Relaxed structures from a DFT study of an O vacancy near the interface of HfO2/SiO2 on Si(110)

They can include metastable forms and reference structures, such as a clean host or a free molecule. Learned potentials proposed many of the starting structures, and made any amorphous part.

A periodic cell (H4Hf34O129Si122, charge +1, net moment 1 μB), relaxed in r2SCAN:
289
Lattice="10.8885 0 0 0 11.549 0 -0.6497 0.8591 35.8661" pbc="T T T"
Si 2.405 5.846 0.176
Si 8.02 5.993 0.233
Si 6.703 7.963 0.244
Si 6.76 3.95 0.308
Si 1.192 7.904 0.322
Si 2.548 9.86 0.255
Si 7.904 10.02 0.326
Si 2.584 2.125 0.443
Si 1.228 0.219 0.547
Si 6.5 0.357 0.513
Si 8.098 2.037 0.497
Si 1.106 3.933 0.519
Si 3.926 5.955 2.077
Si 5.354 4.061 2.242
Si 9.329 5.969 2.24
Si 5.302 7.9 2.173
Si 3.887 9.795 2.221
Si 10.716 7.906 2.271
Si 9.322 9.841 2.257
Si 5.178 0.201 2.389
Si 10.753 0.163 2.432
Si 9.426 2.092 2.401
Si 3.928 2.175 2.351
Si 10.688 4.046 2.425
Si 2.58 5.98 4.103
Si 6.631 0.181 4.233
Si 7.975 2.114 4.242
Si 2.533 2.153 4.244
Si 6.651 4.066 4.203
Si 8 5.988 4.183
Si 1.178 7.885 4.199
Si 6.609 7.885 4.153
Si 2.555 9.788 4.186
Si 7.983 9.801 4.199
Si 1.235 0.181 4.287
Si 1.195 4.083 4.29
Si 5.264 0.196 6.137
Si 10.706 0.19 6.144
Si 3.918 2.133 6.137
Si 5.271 4.059 6.112
Si 3.9 5.975 6.084
Si 9.344 5.984 6.12
Si 5.267 7.886 6.091
Si 10.724 7.89 6.139
Si 3.922 9.809 6.113
Si 9.344 9.807 6.135
Si 9.353 2.127 6.164
Si 10.708 4.065 6.205
Si 1.207 0.192 8.017
Si 6.616 4.051 8.043
Si 7.97 5.982 8.027
Si 6.59 7.887 8.031
Si 2.565 9.82 8.047
Si 6.612 0.204 8.059
Si 2.553 2.13 8.056
Si 7.98 2.131 8.09
Si 1.19 4.051 8.131
Si 2.56 5.964 8.056
Si 1.209 7.901 8.053
Si 7.954 9.807 8.057
Si 9.39 5.999 9.895
Si 10.672 11.728 9.855
Si 3.865 2.138 10.008
Si 9.383 2.124 10
Si 5.281 4.03 9.986
Si 3.89 5.936 10.025
Si -0.162 7.919 9.96
Si 5.225 7.887 9.961
Si 3.888 9.827 10.011
Si 9.327 9.816 9.973
Si 5.243 11.754 9.972
Si 10.705 4.075 10.066
Si 1.088 11.728 11.743
Si 2.333 2.167 11.836
Si 6.832 4.026 11.782
Si 8.058 6.007 11.784
Si 6.671 7.885 11.806
Si 1.207 7.874 11.877
Si 2.491 9.844 11.94
Si 8.004 9.826 11.941
Si 6.641 11.77 11.853
Si 8.08 2.058 11.962
Si 2.514 5.949 11.98
Si 1.002 4.074 12.132
Si 5.342 4.102 13.495
Si 5.127 0.43 13.609
Si 3.807 2.334 13.572
Si 5.353 8.016 13.715
Si 4.049 9.925 13.716
Si -0.171 11.698 13.693
Si 4.041 6.014 13.787
Si 9.242 6.009 13.792
Si -0.114 7.798 13.789
Si 9.43 9.685 13.862
Si 9.201 1.898 14.084
Si 10.383 3.999 14.141
O 1.19 11.834 14.678
H 5.825 0.669 14.876
H 8.252 6.221 14.889
O 3.25 2.776 15.104
O 6.259 8.356 15.059
O 5.608 3.951 15.17
O 0.79 7.838 15.204
O 3.469 5.475 15.279
O 8.691 9.318 15.315
O 3.709 9.72 15.331
O 8.243 1.478 15.395
O 0.097 4.241 15.696
Si 4.079 4.028 15.794
Si 7.219 9.251 15.99
O 6.829 10.818 16.18
Si 1.194 11.556 16.252
O 0.357 10.181 16.458
Si 7.641 0.608 16.638
Si 0.861 8.645 16.59
Si 3.373 9.931 16.868
O 0.468 1.206 17.001
O 2.637 11.377 16.952
Si -0.28 4.51 17.226
O 2.352 8.708 17.231
O 4.043 3.901 17.39
O 6.602 1.486 17.546
O 9.254 5.398 17.455
O 7.126 8.55 17.453
O 8.824 11.669 17.648
O -0.101 8.007 17.701
O 0.946 5.255 17.992
O 4.496 9.942 18.034
O 10.334 3.172 18.097
Si 0.458 1.965 18.399
Si 8.574 5.849 18.829
O 6.978 6.031 18.925
O 1.931 2.341 18.978
Si 6.572 1.838 19.128
Hf 3.669 3.556 19.26
O 8.96 7.41 19.254
Si 10.494 8.021 19.267
Hf 6.804 8.129 19.291
O 7.284 3.239 19.417
O 4.638 7.813 19.482
Hf 9.223 11.18 19.491
Si 1.178 5.493 19.584
Si 4.243 9.427 19.563
O -0.053 1.035 19.666
O 5.027 1.985 19.731
O 2.785 5.499 19.779
O 7.923 9.682 19.895
O 7.35 0.662 19.979
O 0.577 6.955 20.007
O 10.504 9.458 20.011
O 8.957 5.061 20.19
O 2.856 9.886 20.189
O 4.988 4.654 20.396
O 0.539 4.336 20.498
O 5.535 9.839 20.478
Hf 6.948 4.612 20.813
Hf 1.633 1.454 21.102
O 3.017 2.925 21.124
Hf 4.188 6.46 21.066
O 6.305 6.742 21.406
Hf 7.009 10.779 21.57
O 9.093 11.311 21.563
O 3.21 12.028 21.847
Hf 4.606 2.107 21.998
Hf 10.106 4.727 21.971
O 3.168 7.956 21.995
O 0.768 11.19 22.026
O 6.389 3.084 22.099
O 9.54 7.419 22.171
Hf 10.034 9.428 22.242
Hf 2.544 9.995 22.189
O 8.076 5.044 22.59
O 7.795 9.196 22.559
O 5.691 11.961 22.56
O 9.507 2.924 22.725
O 3.448 5.553 22.746
O 1.06 2.157 22.85
Hf 7.739 7.127 22.922
O 0.997 8.764 22.947
O 0.607 5.586 22.981
Hf 10.18 0.892 23.261
Hf 1.868 6.992 23.477
O 3.795 2.903 23.727
O 3.907 9.984 23.75
Hf 7.635 2.946 23.754
O 8.284 1.018 23.905
O 9.816 10.477 23.899
O 6.034 4.808 24.451
Hf 4.067 4.872 24.529
Hf 5.042 11.709 24.575
O 3.563 7.113 24.723
Hf 5.041 8.551 24.749
O 6.387 10.191 24.659
O 6.074 1.913 24.767
Hf 1.968 2.301 24.77
O 8.438 6.714 24.799
O 0.25 1.132 25.029
O 3.198 0.763 25.262
O 2.143 4.294 25.294
O 0.828 6.841 25.37
Hf 8.356 10.526 25.456
O 7.987 3.529 25.656
O 9.815 9.205 26.032
Hf 7.225 5.46 26.072
O 5.97 7.107 26.091
Hf 9.91 7.327 26.14
O 8.94 12.028 26.508
O 4.626 9.257 26.629
O 5.356 11.812 26.648
Hf 6.482 2.341 26.741
O 3.945 5.447 26.667
O 1.661 2.041 26.9
Hf 1.81 5.679 26.865
O 7.448 9.79 27.094
Hf -0.031 12.061 27.073
O 4.444 2.577 27.172
Hf 3.327 0.791 27.432
O 6.282 4.275 27.421
O 8.667 6.151 27.358
O 1.808 10.839 27.397
Hf 4.548 7.346 27.529
O 0.203 4.638 27.577
O 2.544 7.583 27.601
O 0.01 7.356 27.982
Hf 5.85 10.234 28.001
Hf 1.186 9.041 28.282
Hf 4.453 4.174 28.438
O -0.366 1.739 28.51
O 6.832 1.673 28.533
O 2.517 4.562 28.513
O -0.459 10.433 28.47
Hf 1.093 3.034 28.729
Hf 9.834 5.65 29.011
O 5.438 8.522 28.988
O 4.361 11.444 29.032
O 4.962 6.053 29.069
O 2.698 1.828 29.27
O 8.025 11.284 29.585
O 8.303 4.614 29.744
Si 9.492 10.608 29.797
Si 7.336 1.163 29.97
O 1.778 8.958 30.092
O 0.244 4.323 30.151
O 9.129 9.134 30.242
O 4.74 3.288 30.309
Hf 4.145 1.14 30.631
O 8.388 2.178 30.621
O 9.811 6.752 30.643
Hf 5.399 7.191 30.697
O 6.074 0.9 30.934
O -0.518 11.435 30.861
Si 8.212 3.725 31.087
O 7.27 7.454 31.101
Si 8.819 7.887 31.202
O 4.026 8.383 31.392
Si 2.429 8.456 31.513
O 0.442 2.268 31.612
Si 0.092 3.859 31.722
Si 5.227 4.018 31.73
O 4.854 5.564 31.744
O 6.825 3.875 31.891
O 1.835 6.997 31.887
Si -0.232 0.857 32.11
O 9.43 4.061 32.122
O 3.298 11.739 32.114
O 1.14 4.623 32.677
O 9.078 8.385 32.715
O 2.018 9.465 32.69
O 4.44 3.038 32.783
O 9.278 1.097 32.91
Si 2.284 10.995 33.141
O 0.852 11.73 33.076
Si 1.311 6.174 33.173
O -0.166 6.615 33.627
Si 9.611 7.692 34.059
Si 4.354 3.02 34.425
Si 8.966 1.138 34.491
O 2.289 6.405 34.462
O 2.753 10.944 34.699
O 8.418 6.913 34.822
O 8.144 2.479 34.9
O 2.807 3.042 34.891
O 5.119 4.378 34.9
H 5.143 8.805 34.923
O 8.189 11.314 34.887
O 5.034 1.655 34.983
O -0.602 8.832 34.983
O -0.493 1.249 35.196
H -0.491 4.628 35.245

A periodic cell (H4Hf34O129Si122, charge +2), relaxed in r2SCAN:
289
Lattice="10.8885 0 0 0 11.549 0 -0.6497 0.8591 35.8661" pbc="T T T"
Si 2.397 5.865 0.151
Si 6.707 7.98 0.245
Si 6.755 3.961 0.307
Si 8.01 6.004 0.26
Si 1.177 7.918 0.311
Si 2.536 9.872 0.254
Si 7.907 10.039 0.31
Si 1.218 0.236 0.536
Si 6.497 0.378 0.487
Si 2.573 2.143 0.461
Si 8.101 2.053 0.484
Si 1.103 3.954 0.517
Si 3.934 5.967 2.06
Si 5.359 4.069 2.244
Si 5.31 7.913 2.174
Si 3.896 9.807 2.216
Si 9.327 9.856 2.249
Si 9.334 5.982 2.256
Si 10.722 7.918 2.274
Si 5.192 0.212 2.378
Si 10.758 0.176 2.429
Si 9.43 2.105 2.394
Si 3.936 2.182 2.358
Si 10.694 4.06 2.429
Si 2.601 5.987 4.098
Si 6.649 0.188 4.229
Si 7.995 2.121 4.248
Si 6.67 4.073 4.204
Si 8.017 5.998 4.202
Si 1.2 7.894 4.197
Si 6.626 7.895 4.156
Si 2.577 9.798 4.194
Si 8.002 9.809 4.2
Si 1.254 0.189 4.283
Si 2.553 2.159 4.255
Si 1.216 4.09 4.288
Si 5.296 0.2 6.144
Si 3.95 2.137 6.146
Si 5.304 4.063 6.12
Si 3.931 5.979 6.082
Si 9.378 5.99 6.134
Si 5.296 7.892 6.098
Si 10.761 7.895 6.148
Si 3.951 9.815 6.129
Si 9.377 9.811 6.134
Si 10.741 0.192 6.152
Si 9.386 2.129 6.171
Si 10.741 4.068 6.211
Si 6.666 4.051 8.047
Si 8.016 5.986 8.048
Si 6.633 7.89 8.034
Si 1.251 11.74 8.027
Si 6.656 0.202 8.065
Si 2.597 2.129 8.07
Si 8.027 2.127 8.107
Si 1.233 4.05 8.134
Si 2.604 5.963 8.061
Si 1.255 7.903 8.065
Si 2.612 9.822 8.081
Si 8 9.808 8.062
Si 9.443 6.003 9.92
Si -0.155 11.721 9.877
Si 3.928 2.132 10.018
Si 9.439 2.116 10.022
Si 5.344 4.023 9.994
Si 3.95 5.929 10.025
Si -0.101 7.921 9.983
Si 5.28 7.884 9.97
Si 9.382 9.812 9.976
Si 5.306 11.749 9.992
Si -0.137 4.072 10.07
Si 3.945 9.825 10.058
Si 2.404 2.159 11.848
Si 6.905 4.014 11.79
Si 8.123 5.999 11.822
Si 6.727 7.879 11.814
Si 1.167 11.719 11.763
Si 1.285 7.876 11.9
Si 6.714 11.764 11.873
Si 8.16 2.049 12.007
Si 2.576 5.941 11.979
Si 2.582 9.843 12.028
Si 8.072 9.814 11.95
Si 1.071 4.063 12.12
Si 5.411 4.096 13.492
Si 5.218 0.441 13.645
Si 3.876 2.328 13.586
Si 5.418 7.998 13.731
Si -0.079 11.677 13.718
Si 4.103 6.005 13.78
Si 9.326 5.978 13.829
Si -0.026 7.763 13.815
Si 9.531 9.664 13.85
Si 4.158 9.934 13.845
Si 9.287 1.878 14.147
Si 10.513 3.982 14.153
O 1.294 11.754 14.709
H 5.94 0.768 14.883
H 8.349 6.186 14.937
O 3.335 2.767 15.133
O 6.386 8.259 15.052
O 5.694 3.955 15.17
O 0.883 7.779 15.242
O 3.543 5.474 15.286
O 8.79 9.334 15.31
O 8.309 1.44 15.456
O 3.962 9.774 15.509
O 0.372 4.253 15.657
Si 4.167 4.032 15.783
Si 7.319 9.2 15.956
O 6.855 10.747 16.167
Si 1.259 11.48 16.28
O 0.438 10.103 16.497
Si 7.643 0.545 16.643
Si 0.98 8.582 16.622
O 0.471 1.119 16.988
Si 3.474 9.928 17.013
O 2.668 11.339 17.063
Si 0 4.523 17.181
O 2.473 8.664 17.267
O 4.151 3.929 17.392
O 9.56 5.443 17.393
O 7.293 8.491 17.421
O 6.575 1.366 17.59
O 8.793 11.592 17.697
O 0.055 7.948 17.773
O 10.482 3.199 18.022
O 1.201 5.215 18.049
Si 0.498 1.925 18.349
O 4.485 9.972 18.3
O 7.217 5.805 18.736
Si 8.814 5.699 18.773
O 1.985 2.323 18.939
Si 6.574 1.741 19.165
Hf 3.733 3.646 19.241
Hf 7.043 7.901 19.222
O 9.122 7.27 19.303
Si -0.265 7.965 19.326
O 7.418 3.072 19.428
Hf 9.137 11.07 19.524
O -0.079 1.074 19.648
Si 1.386 5.509 19.647
O 4.952 7.877 19.742
O 5.048 2.061 19.766
O 2.994 5.6 19.827
Si 4.396 9.447 19.833
O 10.509 9.414 20.049
O 7.836 9.552 20.017
O 7.293 0.559 20.075
O 9.175 4.871 20.128
O 0.717 6.93 20.099
O 0.758 4.291 20.521
O 5.135 4.703 20.503
O 2.931 9.383 20.52
Hf 7.16 4.509 20.752
O 5.38 10.145 20.884
Hf 1.545 1.725 21.014
O 3.019 3.085 21.089
O 6.788 6.62 21.073
Hf 4.584 6.461 21.235
O 9.119 11.235 21.566
O 3.098 0.638 21.68
Hf 6.995 10.881 21.857
Hf 4.558 2.228 22.003
Hf 10.205 4.328 21.96
O 0.727 11.393 22.049
O 6.379 3.104 22.108
Hf 2.438 10.297 22.202
O 9.629 7.468 22.279
Hf 10.018 9.417 22.268
O 8.231 4.977 22.53
O 3.202 5.932 22.645
O 5.493 12.089 22.645
O 0.823 2.472 22.723
O 9.231 2.659 22.663
O 1.148 8.729 22.753
O 7.884 9.222 22.771
Hf 7.792 7.073 22.852
O 5.493 7.412 23.001
O 0.358 5.407 23.112
Hf 10.107 0.844 23.204
O 8.017 0.678 23.647
Hf 1.499 6.919 23.577
O 3.654 3.114 23.67
O 3.671 10.001 23.731
Hf 7.48 2.765 23.773
O 9.972 10.481 23.942
O 5.855 4.738 24.431
Hf 3.92 5.065 24.491
O 6.176 10.13 24.482
Hf 4.865 8.478 24.595
Hf 4.833 11.673 24.572
Hf 1.832 2.466 24.722
O 5.962 1.836 24.809
O 8.258 6.602 24.778
O 3.219 7.194 24.759
O 0.146 1.302 24.932
O 3.014 0.884 25.125
O 2.006 4.46 25.226
Hf 8.188 10.497 25.26
O 0.582 6.859 25.384
O 7.837 3.478 25.624
O 5.78 7.102 25.934
O 9.47 9.098 25.918
Hf 7.041 5.396 26.028
Hf 9.663 7.265 26.183
O 8.858 12.033 26.249
O 4.471 9.287 26.549
O 3.833 5.481 26.622
O 5.077 11.836 26.6
O 1.536 2.155 26.83
Hf 6.304 2.303 26.772
Hf 1.676 5.736 26.882
O 7.244 10.006 26.957
Hf -0.19 12.126 26.96
O 4.309 2.598 27.217
O 1.638 10.888 27.301
Hf 3.126 0.841 27.4
O 8.425 6.134 27.384
Hf 4.402 7.426 27.45
O 6.178 4.227 27.453
O 0.049 4.722 27.556
O 2.384 7.611 27.59
Hf 5.658 10.307 27.931
O -0.188 7.425 27.985
Hf 1.021 9.086 28.269
O 6.742 1.369 28.429
O 10.34 1.818 28.373
Hf 4.329 4.239 28.441
O 10.281 10.509 28.375
O 2.378 4.589 28.471
Hf 0.932 3.071 28.701
O 5.329 8.565 28.889
Hf 9.659 5.664 29.033
O 4.858 6.119 28.988
O 4.154 11.474 28.983
O 2.507 1.851 29.235
O 8.155 4.598 29.744
O 7.955 11.176 29.739
Si 9.48 10.639 29.801
Si 7.226 1.065 29.949
O 1.682 9.008 30.049
O 0.105 4.356 30.117
O 4.621 3.317 30.282
O 9.373 9.133 30.281
O 8.248 2.15 30.528
Hf 3.998 1.169 30.59
Hf 5.347 7.256 30.618
O 9.664 6.71 30.685
O -0.497 11.539 30.769
O 5.922 0.89 30.868
O 7.208 7.682 30.952
Si 8.102 3.676 31.07
Si 8.778 7.95 31.204
O 3.948 8.415 31.296
Si 2.353 8.483 31.462
O 0.411 2.312 31.567
Si 0.002 3.887 31.699
Si 5.147 4.039 31.71
O 4.867 5.606 31.659
O 1.774 7.019 31.832
O 6.731 3.809 31.892
Si -0.252 0.897 32.078
O 9.331 4.008 32.089
O 3.232 11.754 32.086
O 1.055 4.663 32.629
O 8.955 8.4 32.738
O 1.967 9.48 32.654
O 4.34 3.102 32.775
O 9.254 1.122 32.874
O 0.811 11.748 33.041
Si 1.252 6.211 33.136
Si 2.235 11.002 33.129
O -0.223 6.662 33.573
Si 9.562 7.719 34.065
Si 4.327 3.056 34.426
O 2.24 6.432 34.414
Si 8.967 1.156 34.472
O 2.716 10.95 34.674
O 8.41 6.91 34.848
O 8.152 2.499 34.884
O 2.788 3.073 34.904
O 5.112 4.408 34.888
H 5.146 8.809 34.925
O 8.193 11.332 34.867
O 5.024 1.689 34.957
O -0.622 8.855 34.969
O -0.483 1.263 35.161
H -0.487 4.646 35.236

A periodic cell (H4Hf34O129Si122, charge +1, net moment 1 μB), relaxed in r2SCAN:
289
Lattice="10.8885 0 0 0 11.549 0 -0.6497 0.8591 35.8661" pbc="T T T"
Si 2.424 5.889 0.187
Si 8.045 6.02 0.236
Si 6.722 7.986 0.237
Si 2.575 9.893 0.249
Si 6.777 3.984 0.315
Si 1.206 7.943 0.328
Si 7.916 10.05 0.302
Si 2.607 2.154 0.422
Si 6.508 0.388 0.489
Si 8.107 2.067 0.509
Si 1.13 3.963 0.503
Si 1.25 0.245 0.552
Si 3.943 5.972 2.084
Si 5.368 4.075 2.246
Si 9.353 5.982 2.241
Si 5.323 7.914 2.17
Si 3.906 9.807 2.219
Si 9.338 9.859 2.241
Si 3.942 2.187 2.34
Si 10.734 7.924 2.276
Si 5.194 0.214 2.372
Si 10.777 0.176 2.438
Si 9.445 2.103 2.406
Si 10.711 4.056 2.414
Si 2.598 5.979 4.107
Si 6.63 7.885 4.149
Si 6.647 0.18 4.221
Si 7.994 2.112 4.248
Si 2.552 2.151 4.238
Si 6.669 4.064 4.207
Si 8.02 5.986 4.184
Si 1.196 7.885 4.203
Si 2.576 9.787 4.189
Si 8.002 9.803 4.188
Si 1.255 0.179 4.295
Si 1.214 4.08 4.284
Si 5.283 0.179 6.129
Si 3.938 2.117 6.132
Si 5.292 4.043 6.119
Si 3.919 5.959 6.085
Si 9.364 5.967 6.122
Si 5.286 7.871 6.087
Si 10.743 7.874 6.142
Si 3.939 9.792 6.12
Si 9.362 9.791 6.129
Si 10.726 0.173 6.152
Si 9.371 2.109 6.171
Si 10.727 4.047 6.2
Si 7.991 5.953 8.031
Si 6.61 7.857 8.025
Si 1.223 11.709 8.027
Si 2.572 2.098 8.05
Si 8.001 2.096 8.1
Si 1.209 4.018 8.125
Si 6.64 4.02 8.054
Si 2.578 5.933 8.054
Si 1.226 7.871 8.059
Si 2.583 9.789 8.06
Si 7.975 9.777 8.052
Si 6.632 11.72 8.052
Si 9.406 5.956 9.905
Si 10.693 11.679 9.872
Si 3.89 2.09 9.998
Si 9.399 2.076 10.016
Si 5.302 3.984 9.997
Si 3.911 5.888 10.019
Si 5.247 7.842 9.953
Si -0.141 7.878 9.97
Si 3.909 9.78 10.028
Si 9.343 9.77 9.972
Si 5.265 11.705 9.967
Si -0.172 4.027 10.056
Si 2.353 2.108 11.815
Si 6.833 3.971 11.815
Si 8.072 5.943 11.797
Si 6.686 7.826 11.798
Si 1.122 11.663 11.756
Si 6.663 11.712 11.847
Si 1.24 7.82 11.883
Si 8.031 9.763 11.948
Si 8.086 2.004 11.98
Si 2.524 5.883 11.964
Si 2.536 9.789 11.983
Si 1.015 4.005 12.112
Si 5.338 4.044 13.535
Si 5.163 0.401 13.611
Si 3.804 2.277 13.562
Si 5.353 7.929 13.7
Si -0.143 11.639 13.7
Si 4.022 5.946 13.784
Si 9.271 5.912 13.798
Si -0.074 7.687 13.796
Si 4.115 9.885 13.771
Si 9.49 9.598 13.856
Si 9.2 1.795 14.103
Si 10.413 3.891 14.132
O 1.172 11.856 14.728
H 5.893 0.729 14.842
H 8.289 6.133 14.899
O 6.312 8.168 15.026
O 3.206 2.713 15.076
O 5.553 3.893 15.219
O 0.827 7.65 15.216
O 3.423 5.418 15.269
O 8.725 9.217 15.289
O 8.302 1.314 15.441
O 3.847 9.719 15.404
O 0.2 4.102 15.662
Si 4.003 3.963 15.804
Si 7.245 9.115 15.929
O 6.786 10.666 16.061
O 0.401 10.017 16.319
Si 1.154 11.446 16.276
Si 7.601 0.419 16.62
Si 0.918 8.511 16.569
Si 3.398 9.894 16.917
O 2.595 11.302 16.986
O 0.309 0.944 17.119
Si -0.187 4.381 17.185
O 2.414 8.615 17.196
O 3.881 3.816 17.393
O 9.35 5.283 17.371
O 7.177 8.434 17.401
O 6.534 1.304 17.477
O -0.057 7.945 17.715
O 8.668 11.382 17.715
O 0.999 5.175 17.967
O 10.361 3.074 18.07
O 4.483 9.935 18.135
Si 0.289 1.756 18.486
Si 8.637 5.648 18.748
O 7.034 5.737 18.76
Si 6.442 1.624 19.069
O 1.793 2.078 19.074
O 8.934 7.232 19.198
Hf 6.774 7.798 19.158
Si 10.427 7.938 19.249
Hf 3.611 3.372 19.276
O 7.259 2.973 19.389
O 4.716 7.833 19.549
O 4.9 1.851 19.578
Si 1.207 5.463 19.551
Si 4.113 9.397 19.633
Hf 8.854 11.034 19.635
O 10.516 0.938 19.753
O 2.798 5.517 19.769
O 0.498 6.87 20.019
O 10.256 9.357 20.009
O 2.577 9.651 20.042
O 7.114 11.979 19.959
O 9.005 4.861 20.118
O 7.408 9.387 20.125
O 4.967 4.519 20.28
O 0.639 4.23 20.428
Hf 6.933 4.4 20.696
O 4.875 9.997 20.944
Hf 4.206 6.344 21.039
Hf 1.578 1.432 21.129
O 2.995 2.874 21.181
O 6.348 6.442 21.222
O 8.701 10.905 21.736
O 3.148 11.972 21.756
Hf 10.171 4.453 21.862
Hf 6.652 10.307 21.949
O 3.239 7.891 21.959
O 0.676 11.228 22.029
O 6.34 3.069 22.135
Hf 2.696 9.942 22.058
Hf 4.542 2.055 22.22
Hf 10.185 9.483 22.249
O 9.026 7.888 22.276
O 8.195 4.864 22.505
O 5.779 11.966 22.547
O 9.511 2.665 22.573
O 3.372 5.536 22.726
O 0.402 5.701 22.831
O 1.092 2.207 22.934
O 1.105 8.758 22.857
Hf 7.56 6.789 22.961
O 6.283 8.396 22.98
Hf 10.292 0.861 23.401
Hf 1.859 6.95 23.403
Hf 7.687 2.817 23.681
O 3.931 10.063 23.755
O 3.783 3.129 23.85
O 9.853 10.43 23.945
O 8.418 1.004 24.136
O 6.076 5.45 24.227
O 6.586 10.359 24.444
Hf 4.112 5.045 24.543
Hf 4.993 11.783 24.541
O 3.604 7.213 24.639
Hf 5.097 8.625 24.635
O 6.065 2.016 24.697
Hf 2.008 2.464 24.831
O 8.524 6.739 24.772
O 0.309 1.19 25.122
O 3.193 0.903 25.329
O 2.121 4.505 25.285
O 0.852 6.946 25.294
O 7.891 3.689 25.483
Hf 8.417 10.676 25.505
Hf 7.267 5.615 26.047
O 6.049 7.308 26.069
Hf 9.952 7.439 26.099
O 9.872 9.316 26.138
O 4.676 9.435 26.529
O 3.968 5.61 26.648
O 5.407 11.992 26.638
O 8.997 12.141 26.64
Hf 6.447 2.451 26.69
O 1.679 2.206 26.947
Hf 1.802 5.845 26.884
O 7.443 9.911 27.065
O 4.439 2.731 27.155
Hf 0.005 12.181 27.174
O 6.262 4.414 27.311
O 8.688 6.291 27.342
Hf 3.345 0.94 27.454
Hf 4.586 7.513 27.474
O 2.594 7.765 27.536
O 1.842 10.972 27.45
O 0.221 4.733 27.584
O 0.128 7.376 27.909
Hf 5.836 10.374 27.944
Hf 1.205 9.158 28.26
Hf 4.479 4.328 28.429
O 6.884 1.923 28.512
O 2.55 4.733 28.518
O -0.424 10.521 28.532
O -0.304 1.861 28.615
Hf 1.132 3.184 28.767
Hf 9.855 5.772 28.999
O 5.018 6.204 29.015
O 5.411 8.68 28.96
O 4.405 11.596 29.03
O 2.746 1.983 29.299
O 8.092 11.5 29.527
O 8.314 4.774 29.755
Si 9.503 10.754 29.832
Si 7.382 1.354 29.932
O 1.789 9.025 30.065
O 0.264 4.486 30.167
O 4.787 3.437 30.29
O 9.015 9.328 30.309
Hf 4.192 1.28 30.647
O 8.419 2.349 30.639
O 9.831 6.956 30.568
Hf 5.398 7.323 30.669
O 6.125 1.059 30.896
O -0.475 11.541 30.897
Si 8.23 3.891 31.104
O 7.266 7.538 31.095
Si 8.801 8.018 31.201
O 4.036 8.515 31.389
Si 2.438 8.57 31.501
O 0.444 2.407 31.603
Si 0.11 3.997 31.73
Si 5.246 4.157 31.722
O 4.839 5.696 31.714
O 6.844 4.044 31.91
O 1.865 7.11 31.901
Si -0.194 0.988 32.125
O 9.453 4.231 32.134
O 3.36 11.846 32.125
O 1.997 9.606 32.642
O 1.188 4.724 32.679
O 9.071 8.443 32.732
O 4.467 3.137 32.755
O 9.31 1.203 32.92
Si 2.322 11.112 33.136
O 0.92 11.905 33.089
Si 1.35 6.274 33.18
O -0.136 6.694 33.62
Si 9.622 7.744 34.066
Si 4.381 3.075 34.404
Si 8.974 1.186 34.496
O 2.323 6.489 34.472
O 2.781 10.995 34.694
O 8.444 6.939 34.825
O 5.066 1.706 34.946
O 8.161 2.529 34.912
O 2.834 3.078 34.87
O 5.142 4.429 34.895
H 5.16 8.813 34.918
O 8.182 11.358 34.852
O -0.598 8.881 34.998
O -0.498 1.255 35.225
H -0.465 4.669 35.226
